Relaxed structures from a DFT study of gaseous (CH2SiH3)2; name: 1,4-disilabutane

They can include metastable forms and fragments. An ion may have rearranged or come apart. Learned potentials proposed many of the starting structures.

The neutral form of the molecule with SMILES [SiH3]CC[SiH3] (2 C, 10 H and 2 Si atoms, singlet), relaxed in ωB97X-D3(BJ):
14
pbc="F F F"
Si 2.276 0.192 0.019
C 0.514 -0.057 -0.571
C -0.514 0.058 0.572
Si -2.276 -0.192 -0.019
H 2.417 1.54 0.634
H 2.614 -0.828 1.049
H 3.246 0.076 -1.104
H 0.298 0.683 -1.361
H 0.442 -1.046 -1.058
H -0.298 -0.683 1.361
H -0.442 1.046 1.058
H -3.247 -0.076 1.103
H -2.613 0.828 -1.05
H -2.417 -1.54 -0.635

The cation of the molecule with SMILES [SiH3]CC[SiH3] (2 C, 10 H and 2 Si atoms, charge +1, doublet), relaxed in ωB97X-D3(BJ):
14
pbc="F F F"
Si 1.98 1.125 -0.361
C 0.371 -0.084 -0.619
C -0.371 0.084 0.62
Si -1.98 -1.125 0.361
H 1.418 2.476 -0.179
H 2.672 0.594 0.828
H 2.691 0.916 -1.638
H -0.074 0.341 -1.532
H 0.858 -1.058 -0.785
H 0.074 -0.341 1.533
H -0.857 1.057 0.785
H -2.691 -0.916 1.638
H -2.672 -0.593 -0.827
H -1.419 -2.476 0.178

The neutral form of the molecule with SMILES [CH2]C[SiH3] (2 C, 7 H and 1 Si atoms, doublet), relaxed in ωB97X-D3(BJ):
10
pbc="F F F"
C 1.428 0.51 0.154
C 0.432 -0.28 -0.603
Si -1.25 -0.182 0.261
H 1.953 0.075 0.995
H 1.526 1.576 -0.01
H 0.71 -1.337 -0.665
H 0.302 0.094 -1.623
H -1.695 1.232 0.331
H -1.137 -0.719 1.639
H -2.271 -0.97 -0.479

The cation of the molecule with SMILES [CH2]C[SiH3] (2 C, 7 H and 1 Si atoms, charge +1, singlet), relaxed in ωB97X-D3(BJ):
10
pbc="F F F"
C -1.078 -0.01 0.413
C -0.703 -0.343 -0.849
Si 1.174 0.236 0.288
H -1.314 1.02 0.677
H -1.252 -0.771 1.168
H -0.566 -1.381 -1.139
H -0.626 0.409 -1.632
H 1.884 -0.697 -0.598
H 1.272 1.662 -0.039
H 1.209 -0.124 1.712

The anion of the molecule with SMILES [CH2]C[SiH3] (2 C, 7 H and 1 Si atoms, charge -1, singlet), relaxed in ωB97X-D3(BJ):
10
pbc="F F F"
C 1.81 0.726 0.074
C 0.81 1.566 -0.159
Si -2.126 -1.146 -0.041
H 1.612 -0.331 0.22
H 2.844 1.061 0.126
H -0.217 1.211 -0.207
H 0.99 2.629 -0.307
H -2.665 -1.923 1.172
H -0.651 -1.534 0.187
H -2.407 -2.26 -1.064

The neutral form of the molecule with SMILES [SiH2]CC[SiH3] (2 C, 9 H and 2 Si atoms, doublet), relaxed in ωB97X-D3(BJ):
13
pbc="F F F"
Si 2.515 -0.255 0.024
C 0.703 -0.686 -0.237
C -0.221 0.479 0.179
Si -2.034 0.066 -0.075
H 2.775 0.046 1.463
H 2.886 0.939 -0.793
H 0.545 -0.947 -1.297
H 0.464 -1.595 0.341
H -0.061 0.74 1.239
H 0.02 1.388 -0.398
H -2.284 -0.244 -1.509
H -2.396 -1.131 0.732
H -2.91 1.199 0.33

The cation of the molecule with SMILES [SiH2]CC[SiH3] (2 C, 9 H and 2 Si atoms, charge +1, singlet), relaxed in ωB97X-D3(BJ):
13
pbc="F F F"
Si 0.708 -0.266 1.37
C 1.069 -0.464 -0.44
C -0.331 -0.467 -1.107
Si -1.232 0.926 -0.273
H 0.014 -1.395 2.015
H 1.563 0.551 2.248
H 1.676 0.388 -0.789
H 1.642 -1.379 -0.655
H -0.862 -1.414 -0.917
H -0.28 -0.337 -2.2
H -2.664 0.838 0.058
H -0.715 2.28 -0.543
H -0.589 0.741 1.233

The anion of the molecule with SMILES [SiH2]CC[SiH3] (2 C, 9 H and 2 Si atoms, charge -1, singlet), relaxed in ωB97X-D3(BJ):
13
pbc="F F F"
Si 2.663 -0.411 -0.018
C 0.738 -0.699 -0.236
C -0.181 0.468 0.176
Si -1.987 0.089 -0.072
H 2.589 0.144 1.422
H 2.703 0.98 -0.692
H 0.555 -0.958 -1.297
H 0.467 -1.606 0.338
H -0.002 0.727 1.234
H 0.087 1.373 -0.397
H -2.302 -0.217 -1.502
H -2.423 -1.099 0.724
H -2.907 1.209 0.321

The neutral form of the molecule with SMILES [SiH3][CH]C[SiH3] (2 C, 9 H and 2 Si atoms, doublet), relaxed in ωB97X-D3(BJ):
13
pbc="F F F"
Si 1.293 -1.374 -0.792
C 1.017 0.181 0.156
C -0.083 1.143 -0.131
Si -1.628 0.569 0.794
H 0.604 -1.268 -2.107
H 0.755 -2.574 -0.087
H 2.746 -1.609 -1.013
H 1.606 0.371 1.062
H 0.15 2.171 0.195
H -0.343 1.172 -1.203
H -2.767 1.498 0.555
H -1.348 0.51 2.252
H -2.001 -0.789 0.318

The cation of the molecule with SMILES [SiH3][CH]C[SiH3] (2 C, 9 H and 2 Si atoms, charge +1, singlet), relaxed in ωB97X-D3(BJ):
13
pbc="F F F"
Si 0.327 0.214 1.78
C 0.827 0.094 -0.074
C 0.649 -1.018 -0.856
Si -1.08 0.439 -1.044
H -0.484 1.441 1.932
H -0.448 -1.014 2.061
H 1.615 0.285 2.496
H 1.492 0.872 -0.474
H 0.046 -1.867 -0.503
H 1.135 -1.134 -1.833
H -2.026 -0.045 -0.029
H -0.806 1.885 -1.073
H -1.246 -0.152 -2.385

The anion of the molecule with SMILES [SiH3][CH]C[SiH3] (2 C, 9 H and 2 Si atoms, charge -1, singlet), relaxed in ωB97X-D3(BJ):
13
pbc="F F F"
Si -1.384 -1.635 0.317
C -0.725 0.011 0.231
C 0.271 0.446 -0.837
Si 1.522 1.407 0.137
H -2.121 -1.903 1.607
H -2.39 -2.177 -0.714
H -0.323 -2.713 0.204
H -1.284 0.824 0.718
H -0.126 1.011 -1.713
H 0.797 -0.428 -1.266
H 2.326 0.525 1.031
H 0.881 2.468 0.97
H 2.557 2.165 -0.685
